Relaxed crystal structures

KAg2AcTe4 (I4mm), relaxed in r2SCAN+rVV10:
{"group": "I4mm", "cell": {"a": 4.653, "c": 22.378}, "sites": [["K", "2a", 0, 0, 0], ["Ag", "4b", 0, 0.5, 0.1355], ["Ac", "2a", 0, 0, 0.7723], ["Te", "2a", 0, 0, 0.2204], ["Te", "2a", 0, 0, 0.5647], ["Te", "4b", 0, 0.5, 0.3784]]}

AgAuTe2 (P-3m1), relaxed in r2SCAN+rVV10:
{"group": "P-3m1", "cell": {"a": 4.411, "c": 5.824}, "sites": [["Au", "1a", 0, 0, 0], ["Ag", "1b", 0, 0, 0.5], ["Te", "2d", "1/3", "2/3", 0.2471]]}

AgPdTe2 (P-3m1), relaxed in r2SCAN+rVV10:
{"group": "P-3m1", "cell": {"a": 4.298, "c": 5.766}, "sites": [["Pd", "1a", 0, 0, 0], ["Ag", "1b", 0, 0, 0.5], ["Te", "2d", "1/3", "2/3", 0.2278]]}

AgHgPd2Te2 (P4mm), relaxed in r2SCAN+rVV10:
{"group": "P4mm", "cell": {"a": 4.507, "c": 6.275}, "sites": [["Pd", "2c", 0.5, 0, 0], ["Ag", "1a", 0, 0, 0.2876], ["Hg", "1b", 0.5, 0.5, 0.7227], ["Te", "1a", 0, 0, 0.7412], ["Te", "1b", 0.5, 0.5, 0.2744]]}

Pd2AgTe (Fm-3m), relaxed in r2SCAN+rVV10:
{"group": "Fm-3m", "cell": {"a": 6.524}, "sites": [["Te", "4a", 0, 0, 0], ["Ag", "4b", 0.5, 0.5, 0.5], ["Pd", "8c", 0.25, 0.25, 0.25]]}

Pd3Ag2HgTe2 (Pmma), relaxed in r2SCAN+rVV10:
{"group": "Pmma", "cell": {"a": 5.789, "b": 4.072, "c": 13.075}, "sites": [["Pd", "2a", 0, 0, 0], ["Pd", "4j", -0.0055, 0.5, 0.2757], ["Te", "2f", 0.25, 0.5, 0.0971], ["Te", "2e", 0.25, 0, 0.8197], ["Ag", "2e", 0.25, 0, 0.5993], ["Hg", "2e", 0.25, 0, 0.3702], ["Ag", "2d", 0, 0.5, 0.5]]}

Pd7Ag2Hg3Te4 (P2/m), relaxed in r2SCAN+rVV10:
{"group": "P2/m", "cell": {"a": 5.788, "b": 4.069, "c": 13.133, "beta": 89.21}, "sites": [["Pd", "1a", 0, 0, 0], ["Pd", "1d", 0.5, 0, 0], ["Pd", "2n", -0.0133, 0.5, 0.2724], ["Pd", "2n", 0.4968, 0.5, 0.2775], ["Te", "2n", 0.2478, 0.5, 0.0965], ["Te", "2m", 0.2596, 0, 0.8202], ["Ag", "2m", 0.2516, 0, 0.6005], ["Hg", "2m", 0.2313, 0, 0.3689], ["Pd", "1f", 0, 0.5, 0.5], ["Hg", "1h", 0.5, 0.5, 0.5]]}

Pd2HgTe (Fm-3m), relaxed in r2SCAN+rVV10:
{"group": "Fm-3m", "cell": {"a": 6.671}, "sites": [["Te", "4a", 0, 0, 0], ["Hg", "4b", 0.5, 0.5, 0.5], ["Pd", "8c", 0.25, 0.25, 0.25]]}

Pd3AgZn2Te2 (Pmma), relaxed in r2SCAN+rVV10:
{"group": "Pmma", "cell": {"a": 5.647, "b": 3.836, "c": 13.309}, "sites": [["Pd", "2a", 0, 0, 0], ["Pd", "4j", 0.0016, 0.5, 0.293], ["Te", "2f", 0.25, 0.5, 0.1052], ["Te", "2e", 0.25, 0, 0.8167], ["Zn", "2e", 0.25, 0, 0.604], ["Zn", "2e", 0.25, 0, 0.3776], ["Ag", "2d", 0, 0.5, 0.5]]}
